Relaxed structures from a DFT study of a 3-layer stack of BN in Ab Bc Cb stacking; sites lettered from the bottom, anions in capitals

They can include metastable forms, forms that only their symmetry keeps from distorting, and reference structures, such as a clean host or a free molecule. Many lattices were held, and may come from another functional.

A free-standing sheet (3 B and 3 N atoms), relaxed in r2SCAN+rVV10:
6
Lattice="2.1632 -1.2489 0 2.1632 1.2489 0 0 0 21" pbc="T T F"
N 0 0 7.215
B 1.442 0 7.217
N 1.442 0 10.496
B 2.884 0 10.497
B 1.442 0 13.786
N 2.884 0 13.789

A free-standing sheet (3 B and 3 N atoms), relaxed in rev-vdW-DF2:
6
Lattice="2.1726 -1.2544 0 2.1726 1.2544 0 0 0 21" pbc="T T F"
N 0 0 7.22
B 1.448 0 7.221
N 1.448 0 10.494
B 2.897 0 10.495
B 1.448 0 13.784
N 2.897 0 13.785

A free-standing sheet (3 B and 3 N atoms), relaxed in optB86b-vdW:
6
Lattice="2.1739 -1.2551 0 2.1739 1.2551 0 0 0 21" pbc="T T F"
N 0 0 7.234
B 1.449 0 7.235
N 1.449 0 10.494
B 2.899 0 10.495
B 1.449 0 13.77
N 2.899 0 13.771

A free-standing sheet (3 B and 3 N atoms), relaxed in LDA:
6
Lattice="2.156 -1.2447 0 2.156 1.2447 0 0 0 21" pbc="T T F"
N 0 0 7.262
B 1.437 0 7.264
N 1.437 0 10.491
B 2.875 0 10.492
B 1.437 0 13.744
N 2.875 0 13.747
